Relaxed point defects in Li6CdGe3Te2Se4S4 (C2)

Each is one defect in a periodic cell, named by the atoms that it adds and removes. Nearby atoms may have rearranged, and its site needn't be the most stable one. Unless it was free, the lattice is the bulk crystal's, which may come from another functional.

S in place of one Li atom (Cd3Ge9Li17S13Se12Te6, charge -3), loosely relaxed in r2SCAN:
60
Lattice="6.3142 -8.8282 0.0111 6.3142 8.8282 0.0111 -0.0224 0 12.8191" pbc="T T T"
Ge 6.253 -3.055 0.066
Se 5.884 1.261 0.121
Ge 6.306 8.513 0.083
Se 4.349 -4.259 0.67
Se 10.747 -1.532 0.702
S 3.793 1.679 0.79
Li 9.041 0.294 1.441
Li 2.556 -2.695 1.57
Te 6.907 -7.412 1.975
Te 6.792 -1.408 2.084
Te 6.803 4.419 2.313
Li 4.552 0.364 2.575
Li 4.766 -5.698 2.708
Li 4.703 6.055 2.871
S 9.205 -4.279 3.283
S 2.998 -1.312 3.495
S 9.326 1.635 3.476
Ge 7.507 -3.126 3.939
Ge 1.18 -0.165 3.96
Ge 7.53 2.799 4.074
S 5.684 -4.332 4.514
S 5.749 1.48 4.484
S 5.676 7.503 4.564
Li 3.751 2.883 4.745
Li 3.704 -3.012 5.08
Li 10.041 0.034 5.112
Se 8.208 -1.666 5.716
Se 1.899 1.329 5.668
Se 8.26 4.154 5.922
Cd 6.198 -0.088 6.44
Cd 6.192 5.753 6.408
Cd 6.237 -5.9 6.463
Se 4.149 4.134 6.918
Se 4.213 -1.694 7.198
Se 10.561 1.326 7.266
Li 8.75 -3.005 7.788
Li 2.362 -0.007 7.802
Li 8.675 2.882 8.066
S 6.75 7.423 8.302
S 6.759 -4.316 8.428
S 6.674 1.527 8.372
Ge 4.855 2.798 8.788
Ge 11.289 -0.202 8.939
Ge 4.949 -3.093 8.989
S 9.487 -1.361 9.421
S 3.102 1.606 9.406
S 3.2 -4.285 9.586
Li 7.76 0.209 10.126
Li 7.621 6.014 10.102
Li 7.909 -5.516 10.191
Te 5.435 4.419 10.61
Te 5.924 -7.497 10.841
Te 5.575 -1.395 10.88
Li 10.25 3.205 11.444
Li 9.75 -2.651 11.468
Li 3.346 0.49 11.634
Se 8.846 1.291 12.019
Se 1.817 -1.559 12.251
Se 8.067 -4.333 12.392
Ge 7.327 3.222 12.495

S in place of one Li atom (Cd3Ge9Li17S13Se12Te6, charge +2, atomic moments summing to 0.6 μB), loosely relaxed in r2SCAN:
60
Lattice="6.3142 -8.8282 0.0111 6.3142 8.8282 0.0111 -0.0224 0 12.8191" pbc="T T T"
Ge 6.245 -3.215 0.175
Se 4.347 1.515 0.369
Se 4.419 -4.5 0.686
Se 10.786 -1.391 0.707
S 3.021 3.259 1.055
Li 2.71 -2.735 1.441
Li 9.06 0.327 1.411
Te 6.848 -7.451 2.023
Te 6.923 -1.537 2.037
Te 6.841 4.351 2.01
Li 4.749 0.195 2.709
Li 4.765 6.101 2.794
Li 4.739 -5.616 2.893
S 3.091 -1.378 3.374
S 9.375 1.576 3.392
S 9.311 -4.199 3.501
Ge 1.333 -0.249 4.008
Ge 7.589 2.716 3.961
Ge 7.538 -3.082 4.111
S 5.784 1.503 4.441
S 5.808 7.439 4.495
S 5.761 -4.31 4.595
Li 10.172 -0.01 5.041
Li 3.863 2.91 4.988
Li 3.826 -2.931 5.088
Se 2.025 1.272 5.662
Se 8.281 4.214 5.655
Se 8.296 -1.598 5.763
Cd 6.252 -0.067 6.448
Cd 6.282 5.786 6.433
Cd 6.32 -6.007 6.462
Se 4.255 4.223 7.133
Se 10.606 1.276 7.192
Se 4.306 -1.689 7.267
Li 2.419 -0.04 7.799
Li 8.752 2.943 7.819
Li 8.739 -2.963 7.864
S 6.799 1.575 8.344
S 6.833 -4.389 8.4
S 6.807 7.415 8.357
Ge 4.987 2.756 8.828
Ge 5.015 -3.221 8.922
Ge 11.318 -0.219 8.874
S 3.246 1.561 9.413
S 3.231 -4.341 9.501
S 9.537 -1.349 9.478
Li 7.781 -5.855 10.036
Li 7.842 0.245 10.036
Li 7.838 6.079 10.073
Te 5.663 4.418 10.783
Te 5.677 -7.436 10.854
Te 5.865 -1.681 10.908
Li 3.583 0.043 11.173
Li 9.967 -2.521 11.472
Li 9.838 3.154 11.461
Se 8.253 -4.388 12.176
Se 1.915 -1.5 12.22
Se 8.074 1.454 12.225
Ge 6.329 2.855 12.748
Ge 6.344 8.554 12.769

S in place of one Cd atom (Cd2Ge9Li18S13Se12Te6, charge +2), loosely relaxed in r2SCAN:
60
Lattice="6.3142 -8.8282 0.0111 6.3142 8.8282 0.0111 -0.0224 0 12.8191" pbc="T T T"
Ge 6.304 -3.182 0.018
Ge 6.307 8.546 0.023
Se 4.403 -4.36 0.615
Se 10.726 -1.489 0.586
Se 4.475 1.448 0.601
Li 9.08 0.3 1.399
Li 2.764 3.205 1.36
Li 2.799 -2.591 1.511
Te 6.854 -7.383 1.967
Te 6.893 -1.509 1.988
Te 6.935 4.345 1.965
Li 4.713 -5.707 2.713
Li 4.791 6.003 2.667
Li 4.8 0.273 2.759
S 9.396 -4.334 3.372
S 9.326 1.568 3.406
S 3.048 -1.2 3.54
Ge 1.116 -0.248 3.846
Ge 7.653 -3.135 3.923
Ge 7.549 2.737 3.948
S 5.813 -4.286 4.343
S 5.744 1.56 4.523
S 5.713 7.358 4.468
Li 10.09 -0.086 4.917
Li 3.868 -2.981 5.027
Li 3.841 3.001 5.069
Se 8.311 4.23 5.625
Se 8.307 -1.69 5.681
Se 1.704 1.252 5.749
S 6.311 -6.313 6.435
Cd 6.302 -0.101 6.419
Cd 6.309 5.755 6.431
Se 10.916 1.261 7.118
Se 4.285 -1.675 7.152
Se 4.296 4.234 7.21
Li 8.73 -2.985 7.807
Li 8.745 2.993 7.768
Li 2.51 -0.08 7.939
S 6.847 1.553 8.327
S 6.899 7.358 8.394
S 6.767 -4.269 8.506
Ge 4.923 -3.117 8.911
Ge 5.049 2.746 8.894
Ge 11.496 -0.252 9.014
S 9.565 -1.21 9.296
S 3.26 1.59 9.435
S 3.183 -4.319 9.45
Li 7.866 -5.697 10.138
Li 7.811 0.272 10.094
Li 7.806 6.016 10.214
Te 5.737 -7.384 10.902
Te 5.704 -1.509 10.855
Te 5.661 4.357 10.877
Li 9.798 -2.579 11.329
Li 3.492 0.32 11.424
Li 9.846 3.235 11.443
Se 8.196 -4.331 12.222
Se 8.201 1.49 12.212
Se 1.89 -1.446 12.276
Ge 6.319 2.697 12.814

S in place of one Cd atom (Cd2Ge9Li18S13Se12Te6, charge +1, atomic moments summing to 0.6 μB), loosely relaxed in r2SCAN:
60
Lattice="6.3142 -8.8282 0.0111 6.3142 8.8282 0.0111 -0.0224 0 12.8191" pbc="T T T"
Ge 6.31 -3.149 0.011
Ge 6.311 8.569 0.02
Se 4.445 -4.375 0.641
Se 10.717 -1.438 0.596
Se 4.437 1.518 0.643
Li 2.797 -2.639 1.45
Li 9.091 0.347 1.373
Li 2.738 3.254 1.378
Te 6.876 -7.41 1.986
Te 6.942 -1.474 1.962
Te 6.938 4.369 1.969
Li 4.774 5.988 2.635
Li 4.835 0.227 2.731
Li 4.785 -5.642 2.792
S 9.368 -4.307 3.392
S 9.353 1.615 3.384
S 3.073 -1.281 3.455
Ge 1.16 -0.299 3.819
Ge 7.625 -3.082 3.931
Ge 7.565 2.76 3.948
S 5.834 -4.238 4.439
S 5.739 7.306 4.42
S 5.754 1.571 4.5
Li 10.129 -0.095 4.842
Li 3.889 -2.952 5.051
Li 3.811 2.981 5.055
Se 8.321 4.231 5.648
Se 8.322 -1.619 5.669
Se 1.758 1.106 5.741
S 6.305 -6.537 6.423
Cd 6.3 -0.067 6.421
Cd 6.303 5.752 6.425
Se 10.852 1.111 7.115
Se 4.275 -1.614 7.169
Se 4.283 4.231 7.195
Li 8.714 -2.952 7.788
Li 8.783 2.977 7.788
Li 2.471 -0.096 8.009
S 6.84 1.569 8.347
S 6.763 -4.231 8.407
S 6.866 7.305 8.432
Ge 4.968 -3.076 8.909
Ge 5.034 2.763 8.899
Ge 11.447 -0.298 9.033
S 3.225 -4.301 9.443
S 9.53 -1.277 9.382
S 3.24 1.624 9.459
Li 7.809 -5.639 10.051
Li 7.769 0.231 10.119
Li 7.827 5.993 10.222
Te 5.725 -7.409 10.871
Te 5.655 -1.47 10.878
Te 5.661 4.375 10.876
Li 9.804 -2.631 11.389
Li 9.866 3.265 11.45
Li 3.503 0.358 11.465
Se 8.158 -4.366 12.196
Se 8.187 1.531 12.195
Se 1.89 -1.425 12.253
Ge 6.296 2.716 12.827

S in place of one Ge atom (Cd3Ge8Li18S13Se12Te6, charge +2), loosely relaxed in r2SCAN:
60
Lattice="6.3142 -8.8282 0.0111 6.3142 8.8282 0.0111 -0.0224 0 12.8191" pbc="T T T"
Ge 5.975 2.68 0.206
Se 10.759 -1.504 0.569
Se 4.601 -4.121 0.738
Se 3.998 1.691 0.79
Li 2.681 -2.621 1.332
Te 7.043 -0.922 1.425
Li 9.678 0.574 1.398
Li 8.681 -5.346 1.465
Te 6.831 -7.474 1.973
Te 6.891 4.318 2.02
Li 4.738 0.237 2.681
Li 4.791 6.125 2.724
Li 4.949 -5.538 2.772
S 3.068 -1.378 3.306
S 9.536 1.716 3.441
S 9.217 -4.185 3.552
Ge 1.297 -0.236 3.915
Ge 7.665 2.739 3.991
S 7.584 -3.086 4.074
S 5.897 1.461 4.448
S 5.824 7.382 4.476
S 6.012 -4.284 4.64
Li 3.827 -2.97 4.91
Li 10.207 -0.052 4.96
Li 3.94 2.829 5.056
Se 2.039 1.22 5.631
Se 8.349 4.225 5.691
Se 8.344 -1.793 5.796
Cd 6.277 -0.135 6.435
Cd 6.331 5.787 6.443
Cd 6.377 -6.139 6.559
Se 4.251 -1.734 7.05
Se 10.576 1.208 7.141
Se 4.354 4.155 7.185
Li 2.443 -0.067 7.818
Li 8.737 2.868 7.805
Li 8.783 -3.158 7.95
S 6.77 -4.419 8.395
S 6.825 1.47 8.359
S 6.789 7.417 8.374
Ge 4.939 -3.209 8.766
Ge 11.282 -0.236 8.878
Ge 5.007 2.652 8.891
S 3.186 -4.353 9.417
S 9.522 -1.416 9.434
S 3.199 1.558 9.451
Li 7.766 0.051 10.047
Li 7.832 6.078 10.06
Li 7.753 -5.754 10.171
Te 5.528 -1.465 10.606
Te 5.596 -7.45 10.871
Te 5.835 4.174 10.894
Li 10.027 -2.747 11.347
Li 3.833 -5.295 11.476
Li 3.467 0.371 11.507
Se 8.172 -4.242 12.136
Se 1.882 -1.454 12.132
Ge 6.336 -2.918 12.588
Se 7.646 0.953 12.604
Ge 6.307 8.528 12.777

S in place of one Ge atom (Cd3Ge8Li18S13Se12Te6, charge +1, atomic moments summing to 0.6 μB), loosely relaxed in r2SCAN:
60
Lattice="6.3142 -8.8282 0.0111 6.3142 8.8282 0.0111 -0.0224 0 12.8191" pbc="T T T"
Ge 6.056 2.653 0.173
Se 10.764 -1.455 0.596
Se 4.52 -4.225 0.656
Se 4.078 1.648 0.771
Li 2.699 -2.64 1.351
Li 9.567 0.577 1.391
Li 2.442 3.415 1.425
Te 7.078 -1.149 1.574
Te 6.858 -7.461 1.982
Te 6.873 4.346 2.01
Li 4.88 -5.586 2.711
Li 4.822 0.181 2.667
Li 4.743 6.126 2.741
S 3.092 -1.378 3.323
S 9.487 1.706 3.442
S 9.205 -4.214 3.499
Ge 1.319 -0.232 3.915
S 7.542 -3.133 4.008
Ge 7.628 2.758 3.978
S 5.932 -4.381 4.53
S 5.86 1.497 4.465
S 5.835 7.396 4.47
Li 3.866 -2.989 4.933
Li 10.215 -0.028 4.971
Li 3.9 2.862 5.048
Se 2.026 1.227 5.645
Se 8.325 4.237 5.685
Se 8.427 -1.647 5.825
Cd 6.347 -0.116 6.439
Cd 6.309 5.801 6.444
Cd 6.348 -6.089 6.504
Se 4.291 -1.712 7.069
Se 10.594 1.219 7.167
Se 4.32 4.19 7.194
Li 2.461 -0.069 7.817
Li 8.743 2.884 7.795
Li 8.76 -3.035 7.912
S 6.78 -4.385 8.355
S 6.817 1.519 8.374
S 6.798 7.418 8.382
Ge 4.954 -3.184 8.8
Ge 11.297 -0.227 8.909
Ge 4.999 2.694 8.901
S 3.192 -4.346 9.412
S 9.538 -1.389 9.5
S 3.208 1.562 9.452
Li 7.767 -5.732 10.104
Li 7.775 0.115 10.081
Li 7.817 6.056 10.08
Te 5.583 -1.493 10.666
Te 5.645 -7.429 10.867
Te 5.779 4.241 10.906
Li 9.963 -2.73 11.418
Li 3.509 0.35 11.495
Li 9.994 3.369 11.464
Se 8.153 -4.317 12.131
Se 1.892 -1.453 12.146
Se 7.729 1.049 12.526
Ge 6.322 -2.998 12.661
Ge 6.327 8.552 12.793

Se in place of one Li atom (Cd3Ge9Li17S12Se13Te6, charge +1), loosely relaxed in r2SCAN:
60
Lattice="6.3142 -8.8282 0.0111 6.3142 8.8282 0.0111 -0.0224 0 12.8191" pbc="T T T"
Ge 6.3 8.542 0.049
Ge 6.232 -3.147 0.057
Se 4.33 1.629 0.561
Se 4.446 -4.459 0.664
Se 10.691 -1.433 0.651
Se 3.175 3.756 1.102
Li 2.767 -2.686 1.419
Li 9.065 0.313 1.421
Te 6.993 -7.516 1.984
Te 6.902 -1.509 1.997
Te 6.943 4.349 2.006
Li 4.901 6.159 2.711
Li 4.907 -5.795 2.759
Li 4.681 0.186 2.763
S 3.066 -1.431 3.425
S 9.41 1.561 3.404
S 9.477 -4.082 3.59
Ge 7.56 -3.066 4.042
Ge 1.282 -0.256 3.961
Ge 7.627 2.703 3.961
S 5.799 1.512 4.438
S 5.827 -4.364 4.491
S 5.79 7.401 4.524
Li 3.845 -3.038 5.035
Li 10.17 -0.038 5.049
Li 3.868 2.879 5.005
Se 2.017 1.253 5.648
Se 8.25 -1.602 5.747
Se 8.279 4.18 5.689
Cd 6.361 -5.972 6.443
Cd 6.203 -0.067 6.444
Cd 6.271 5.763 6.439
Se 4.259 -1.722 7.187
Se 10.639 1.313 7.164
Se 4.249 4.185 7.166
Li 8.731 -2.977 7.842
Li 2.414 -0.048 7.793
Li 8.744 2.895 7.843
S 6.799 -4.349 8.408
S 6.772 1.536 8.365
S 6.789 7.418 8.354
Ge 4.964 -3.183 8.906
Ge 11.322 -0.173 8.869
Ge 4.962 2.719 8.877
S 9.521 -1.31 9.399
S 3.199 -4.338 9.49
S 3.213 1.527 9.451
Li 7.753 -5.842 10.052
Li 7.781 0.188 10.074
Li 7.795 6.066 10.068
Te 5.661 4.376 10.803
Te 5.668 -7.45 10.895
Te 5.674 -1.538 10.872
Li 9.991 -2.472 11.366
Li 3.422 0.182 11.395
Li 9.849 3.171 11.464
Se 8.207 -4.17 11.978
Se 1.812 -1.551 12.214
Se 8.107 1.45 12.216
Ge 6.335 2.804 12.79

Se in place of one Li atom (Cd3Ge9Li17S12Se13Te6, charge +3), loosely relaxed in r2SCAN:
60
Lattice="6.3142 -8.8282 0.0111 6.3142 8.8282 0.0111 -0.0224 0 12.8191" pbc="T T T"
Ge 6.124 -3.14 0.16
Se 4.429 1.356 0.524
Se 4.299 -4.409 0.68
Se 10.839 -1.279 0.736
Li 2.609 -2.667 1.43
Li 9.084 0.418 1.396
Se 2.647 3.087 1.372
Te 6.804 -7.45 1.943
Te 6.966 -1.51 2.018
Te 6.843 4.321 2.026
Li 4.683 -5.563 2.836
Li 4.858 0.168 2.804
Li 4.872 6.131 2.756
S 9.338 -4.236 3.441
S 3.119 -1.348 3.352
S 9.407 1.584 3.402
Ge 7.494 -3.084 4.048
Ge 7.628 2.718 3.994
Ge 1.399 -0.232 4.057
S 5.779 -4.355 4.55
S 5.847 1.493 4.503
S 5.857 7.482 4.48
Li 10.198 -0.011 5.011
Li 3.961 2.891 5.046
Li 3.86 -2.933 5.056
Se 8.367 -1.68 5.7
Se 2.044 1.325 5.663
Se 8.321 4.242 5.655
Cd 6.317 5.792 6.442
Cd 6.288 -6.016 6.491
Cd 6.333 -0.103 6.482
Se 4.281 4.243 7.147
Se 4.339 -1.691 7.227
Se 10.573 1.251 7.161
Li 2.455 -0.049 7.797
Li 8.755 2.947 7.809
Li 8.742 -2.98 7.877
S 6.814 7.433 8.346
S 6.825 -4.384 8.394
S 6.821 1.58 8.358
Ge 11.302 -0.231 8.843
Ge 4.995 2.746 8.832
Ge 4.996 -3.222 8.902
S 3.244 1.562 9.404
S 3.216 -4.34 9.485
S 9.544 -1.369 9.493
Li 7.796 -5.836 10.025
Li 7.87 0.252 10.036
Li 7.784 6.037 10.048
Te 5.643 -7.397 10.788
Te 5.598 4.392 10.835
Te 5.845 -1.642 10.867
Li 3.614 0.129 11.222
Li 9.911 -2.513 11.543
Li 9.776 3.174 11.465
Se 1.928 -1.482 12.15
Se 8.032 1.447 12.232
Se 8.076 -4.407 12.266
Ge 6.364 8.571 12.609
Ge 6.272 2.817 12.791

Se in place of one Li atom (Cd3Ge9Li17S12Se13Te6, charge -1), loosely relaxed in r2SCAN:
60
Lattice="6.3142 -8.8282 0.0111 6.3142 8.8282 0.0111 -0.0224 0 12.8191" pbc="T T T"
Ge 6.175 8.509 0.041
Se 4.603 1.285 0.482
Se 4.366 -4.348 0.637
Se 10.576 -1.515 0.62
Li 2.774 -2.557 1.367
Li 9.005 0.277 1.415
Te 7.131 -7.412 1.766
Te 7.06 4.31 1.939
Te 6.827 -1.493 1.982
Se 3.51 3.217 2.393
Li 4.995 -5.75 2.625
Li 4.895 5.984 2.602
Li 4.696 0.408 2.804
S 3.097 -1.303 3.382
S 9.511 1.6 3.368
Ge 1.286 -0.135 3.845
S 9.516 -3.969 3.928
Ge 7.72 2.739 3.948
Ge 7.499 -3.004 4.032
S 5.813 7.434 4.35
S 5.771 -4.342 4.462
S 5.987 1.475 4.524
Li 3.924 2.717 4.908
Li 3.842 -2.943 4.981
Li 10.168 -0.063 4.978
Se 1.947 1.274 5.649
Se 8.336 4.239 5.683
Se 8.248 -1.575 5.777
Cd 6.251 5.805 6.314
Cd 6.26 -5.97 6.411
Cd 6.276 -0.028 6.565
Se 10.561 1.245 7.146
Se 4.309 4.138 7.12
Se 4.254 -1.651 7.163
Li 8.758 -3.035 7.788
Li 2.363 -0.026 7.802
Li 8.727 2.907 7.831
S 6.757 -4.337 8.342
S 6.734 7.392 8.301
S 6.78 1.565 8.474
Ge 4.97 -3.112 8.896
Ge 11.252 -0.23 8.878
Ge 4.953 2.766 8.936
S 3.196 -4.296 9.423
S 9.484 -1.414 9.431
S 3.139 1.616 9.421
Li 7.722 6.027 10.039
Li 7.706 -5.676 10.11
Li 7.761 0.117 10.154
Te 5.641 -7.486 10.837
Te 5.566 -1.478 10.872
Te 5.639 4.361 10.894
Li 9.747 -2.743 11.438
Li 3.321 0.264 11.39
Li 9.922 3.263 11.417
Se 8.08 -4.438 12.234
Se 1.71 -1.549 12.154
Se 8.289 1.519 12.156
Ge 6.249 -3.2 12.8
Ge 6.369 2.653 12.787

Se in place of one Li atom (Cd3Ge9Li17S12Se13Te6, charge -3), loosely relaxed in r2SCAN:
60
Lattice="6.3142 -8.8282 0.0111 6.3142 8.8282 0.0111 -0.0224 0 12.8191" pbc="T T T"
Ge 6.484 -3.175 0.01
Se 10.808 -1.219 0.64
Se 4.571 1.558 0.618
Se 4.718 -4.407 0.77
Li 2.937 -2.645 1.137
Li 2.898 3.283 1.369
Li 9.282 0.724 1.569
Te 7.132 4.568 1.622
Te 7.182 -1.451 1.912
Te 7.065 -7.325 1.954
Li 4.99 6.027 2.561
Li 4.821 0.01 2.669
S 3.004 -1.494 3.275
S 9.537 -4.265 3.391
Se 10.275 2.075 3.435
Ge 1.291 -0.242 3.844
S 8.188 1.397 3.792
Ge 7.749 -3.088 3.952
S 5.922 -4.262 4.276
Ge 6.692 3.136 4.255
S 5.796 7.393 4.4
S 5.235 1.134 4.645
Li 3.857 -3.071 4.939
Li 10.221 0.066 4.957
Li 3.661 2.823 5.032
Se 8.455 -1.694 5.75
Se 1.784 1.227 5.654
Se 8.389 4.297 5.903
Cd 6.037 -5.959 6.148
Cd 6.345 -0.189 6.387
Cd 6.399 5.851 6.398
Se 4.285 4.253 7.091
Se 4.319 -1.749 7.203
Se 10.5 1.276 7.244
Li 2.465 -0.042 7.763
Li 8.731 -3.017 7.892
Li 8.712 3.004 7.957
S 6.745 -4.43 8.274
S 6.804 1.519 8.317
S 6.786 7.484 8.37
Ge 5.009 2.765 8.779
Ge 5.009 -3.19 8.927
Ge 11.311 -0.145 8.939
S 3.244 1.588 9.381
S 9.574 -1.366 9.525
S 3.269 -4.322 9.644
Li 7.836 -5.684 10.029
Li 7.839 0.216 10.067
Li 7.813 6.085 10.06
Te 5.737 4.325 10.744
Te 5.797 -1.526 10.823
Te 5.73 -7.323 10.862
Li 3.714 0.407 11.396
Li 10.045 -2.607 11.513
Li 9.955 3.284 11.663
Se 2 -1.298 12.025
Se 8.355 -4.361 12.116
Se 8.265 1.481 12.171
Ge 0.122 -0.146 12.802
Ge 6.433 2.784 12.788

Se in place of one Li atom (Cd3Ge9Li17S12Se13Te6, charge +2, atomic moments summing to 0.6 μB), loosely relaxed in r2SCAN:
60
Lattice="6.3142 -8.8282 0.0111 6.3142 8.8282 0.0111 -0.0224 0 12.8191" pbc="T T T"
Ge 6.17 -3.14 0.143
Se 4.427 1.36 0.478
Se 4.36 -4.437 0.681
Se 10.781 -1.388 0.69
Se 3.034 3.397 1.234
Li 2.644 -2.703 1.435
Li 9.085 0.336 1.409
Te 6.841 -7.464 2.003
Te 6.911 -1.491 2.03
Te 6.838 4.299 2.001
Li 4.744 -5.638 2.831
Li 4.771 0.176 2.775
Li 4.86 6.15 2.758
S 3.076 -1.379 3.37
S 9.387 1.572 3.4
S 9.37 -4.153 3.472
Ge 1.335 -0.227 4.004
Ge 7.604 2.712 3.976
Ge 7.503 -3.064 4.056
S 5.782 -4.345 4.548
S 5.806 1.499 4.481
S 5.82 7.45 4.506
Li 3.834 -2.957 5.047
Li 10.179 -0.016 5.033
Li 3.905 2.905 5.018
Se 8.313 -1.642 5.733
Se 2.032 1.297 5.654
Se 8.296 4.214 5.663
Cd 6.305 5.791 6.446
Cd 6.325 -5.997 6.481
Cd 6.275 -0.084 6.469
Se 4.308 -1.702 7.218
Se 10.61 1.278 7.174
Se 4.276 4.226 7.151
Li 2.432 -0.051 7.783
Li 8.752 2.927 7.82
Li 8.738 -2.986 7.863
S 6.816 -4.38 8.417
S 6.801 1.561 8.363
S 6.812 7.421 8.368
Ge 4.98 2.735 8.846
Ge 4.987 -3.208 8.91
Ge 11.319 -0.209 8.864
S 3.22 1.553 9.399
S 3.204 -4.332 9.484
S 9.541 -1.352 9.452
Li 7.795 -5.822 10.08
Li 7.839 0.219 10.052
Li 7.772 6.04 10.094
Te 5.671 -7.431 10.845
Te 5.617 4.351 10.844
Te 5.779 -1.604 10.876
Li 3.531 0.122 11.241
Li 9.933 -2.511 11.459
Li 9.84 3.184 11.453
Se 8.164 -4.28 12.193
Se 1.885 -1.499 12.2
Se 8.143 1.448 12.208
Ge 6.318 2.729 12.775
Ge 6.33 8.565 12.752

Se in place of one Li atom (Cd3Ge9Li17S12Se13Te6, charge -2, atomic moments summing to 0.6 μB), loosely relaxed in r2SCAN:
60
Lattice="6.3142 -8.8282 0.0111 6.3142 8.8282 0.0111 -0.0224 0 12.8191" pbc="T T T"
Ge 6.44 8.632 0.016
Se 4.508 1.551 0.549
Se 10.809 -1.334 0.579
Se 4.626 -4.423 0.744
Li 2.895 3.342 1.346
Li 2.847 -2.723 1.359
Li 9.255 0.543 1.421
Te 6.949 4.425 1.818
Te 7.079 -1.446 1.906
Te 7.089 -7.362 1.969
Li 4.891 6.11 2.614
Li 4.862 0.195 2.676
Se 10.524 1.753 3.195
S 9.467 -4.198 3.376
S 3.146 -1.39 3.364
S 8.419 1.222 3.743
Ge 1.357 -0.23 3.894
Ge 7.667 -3.051 3.952
Ge 7.113 2.992 4.196
S 5.89 -4.289 4.285
S 5.907 7.33 4.437
S 5.366 1.518 4.606
Li 3.899 -3.059 4.955
Li 10.325 -0.033 4.997
Li 3.577 2.973 5.041
Se 8.354 -1.658 5.75
Se 1.862 1.239 5.694
Se 8.415 4.253 5.926
Cd 6.135 -5.918 6.207
Cd 6.266 -0.098 6.335
Cd 6.406 5.824 6.466
Se 4.277 4.295 7.101
Se 4.287 -1.716 7.159
Se 10.568 1.285 7.215
Li 2.454 -0.039 7.799
Li 8.716 -2.968 7.877
Li 8.745 2.921 7.991
S 6.757 -4.384 8.291
S 6.764 1.531 8.3
S 6.806 7.47 8.403
Ge 4.979 2.782 8.786
Ge 5.015 -3.139 8.903
Ge 11.324 -0.144 8.936
S 3.207 1.618 9.378
S 9.549 -1.322 9.484
S 3.267 -4.285 9.574
Li 7.81 -5.66 10.047
Li 7.801 0.23 10.059
Li 7.814 6.086 10.111
Te 5.702 4.366 10.734
Te 5.75 -1.497 10.817
Te 5.744 -7.358 10.877
Li 9.962 -2.626 11.436
Li 3.624 0.336 11.369
Li 9.963 3.303 11.585
Se 8.26 -4.335 12.133
Se 8.25 1.538 12.134
Se 1.975 -1.411 12.16
Ge 6.372 2.773 12.744
Ge 6.353 -3.163 12.828

Se in place of one Cd atom (Cd2Ge9Li18S12Se13Te6, charge +1, atomic moments summing to 0.7 μB), loosely relaxed in r2SCAN:
60
Lattice="6.3142 -8.8282 0.0111 6.3142 8.8282 0.0111 -0.0224 0 12.8191" pbc="T T T"
Ge 6.311 -3.176 0.011
Ge 6.314 2.705 0.014
Ge 6.314 8.57 0.014
Se 10.729 -1.439 0.618
Se 4.43 1.513 0.648
Se 4.446 -4.393 0.655
Li 2.794 -2.647 1.413
Li 9.112 0.354 1.379
Li 2.769 3.271 1.377
Te 6.913 -7.426 1.968
Te 6.968 -1.49 1.953
Te 6.956 4.36 1.972
Li 4.852 0.2 2.719
Li 4.831 6.02 2.66
Li 4.834 -5.667 2.781
S 9.42 -4.287 3.386
S 3.095 -1.321 3.431
S 9.395 1.612 3.389
Ge 1.21 -0.291 3.821
Ge 7.675 -3.075 3.928
Ge 7.601 2.751 3.945
S 5.771 7.344 4.442
S 5.891 -4.27 4.457
S 5.793 1.55 4.481
Li 10.167 -0.057 4.907
Li 3.895 -2.976 5.045
Li 3.869 2.968 5.023
Se 8.341 -1.619 5.681
Se 1.86 1.172 5.662
Se 8.326 4.22 5.662
Se 6.297 -6.314 6.408
Cd 6.298 -0.075 6.423
Cd 6.302 5.754 6.426
Se 4.255 -1.618 7.162
Se 10.743 1.172 7.19
Se 4.277 4.22 7.183
Li 8.708 -2.975 7.797
Li 8.733 2.965 7.821
Li 2.433 -0.057 7.944
S 6.712 -4.267 8.383
S 6.805 1.549 8.366
S 6.83 7.346 8.409
Ge 4.927 -3.075 8.912
Ge 4.998 2.752 8.901
Ge 11.393 -0.287 9.031
S 9.507 -1.32 9.411
S 3.181 -4.286 9.455
S 3.202 1.617 9.457
Li 7.761 -5.666 10.058
Li 7.751 0.201 10.125
Li 7.774 6.021 10.189
Te 5.686 -7.424 10.882
Te 5.632 -1.489 10.887
Te 5.647 4.36 10.874
Li 9.805 -2.65 11.429
Li 3.491 0.358 11.463
Li 9.831 3.274 11.463
Se 8.151 -4.395 12.186
Se 1.879 -1.433 12.226
Se 8.177 1.515 12.194

Se in place of one Ge atom (Cd3Ge8Li18S12Se13Te6, charge +2), loosely relaxed in r2SCAN:
60
Lattice="6.3142 -8.8282 0.0111 6.3142 8.8282 0.0111 -0.0224 0 12.8191" pbc="T T T"
Ge 6.32 8.643 0.017
Se 6.239 -3.242 0.069
Ge 6.29 2.582 0.137
Se 4.249 -4.254 0.718
Se 10.771 -1.371 0.712
Se 4.513 1.248 0.719
Li 9.189 0.464 1.325
Li 2.943 3.137 1.297
Li 2.561 -2.527 1.485
Te 6.995 -7.353 1.945
Te 6.99 -1.552 1.991
Te 6.903 4.309 2.014
Li 4.845 -5.749 2.771
Li 4.809 6.078 2.758
Li 4.845 0.11 2.89
S 9.417 -4.368 3.323
S 3.069 -1.357 3.446
S 9.383 1.582 3.392
Ge 7.655 -3.247 3.953
Ge 1.303 -0.16 3.952
Ge 7.621 2.736 3.999
S 5.803 -4.342 4.468
S 5.838 1.516 4.535
S 5.816 7.454 4.455
Li 10.211 -0.011 5.002
Li 3.88 2.898 4.99
Li 3.852 -2.978 5.053
Se 8.349 -1.699 5.596
Se 2.003 1.306 5.663
Se 8.291 4.232 5.698
Cd 6.312 -5.955 6.413
Cd 6.368 -0.117 6.444
Cd 6.243 5.793 6.389
Se 10.587 1.343 7.131
Se 4.343 -1.67 7.23
Se 4.221 4.2 7.175
Li 2.347 -0.119 7.706
Li 8.698 -2.964 7.844
Li 8.727 2.94 7.837
S 6.707 7.426 8.338
S 6.778 -4.375 8.416
S 6.769 1.578 8.389
Ge 4.871 2.634 8.807
Ge 4.957 -3.214 8.892
Ge 11.28 -0.11 8.851
S 9.466 -1.24 9.358
S 3.188 1.382 9.374
S 3.138 -4.282 9.49
Li 7.907 -5.814 10.018
Li 7.772 0.263 10.083
Li 7.813 6.245 10.057
Te 5.695 -7.364 10.864
Te 5.627 -1.551 10.89
Te 5.277 4.221 11.014
Li 9.904 3.27 11.44
Li 9.594 -2.059 11.516
Li 3.435 0.309 11.488
Se 9.219 -4.514 11.791
Se 8.192 1.587 12.141
Se 1.814 -1.464 12.209
